Relaxed crystal structures

Ni7PtSi8 (P-1), relaxed in PBEsol:
{"group": "P-1", "cell": {"a": 7.613, "b": 7.632, "c": 8.504, "alpha": 114.33, "beta": 114.26, "gamma": 94.65}, "sites": [["Ni", "2i", 0.0276, 0.3393, 0.3763], ["Ni", "2i", 0.1634, 0.9705, 0.6246], ["Ni", "2i", 0.2256, 0.9137, 0.1265], ["Ni", "2i", 0.2765, 0.5906, 0.8703], ["Ni", "2i", 0.3423, 0.5279, 0.3789], ["Ni", "2i", 0.4133, 0.2216, 0.1278], ["Ni", "2i", 0.47, 0.1571, 0.6195], ["Pt", "2i", 0.0913, 0.2789, 0.8742], ["Si", "2i", 0.0648, 0.6385, 0.3857], ["Si", "2i", 0.1111, 0.1918, 0.1308], ["Si", "2i", 0.1422, 0.0657, 0.382], ["Si", "2i", 0.2119, 0.6195, 0.1366], ["Si", "2i", 0.3054, 0.8904, 0.8758], ["Si", "2i", 0.3612, 0.4467, 0.6257], ["Si", "2i", 0.4037, 0.3034, 0.8747], ["Si", "2i", 0.4447, 0.8601, 0.6255]]}
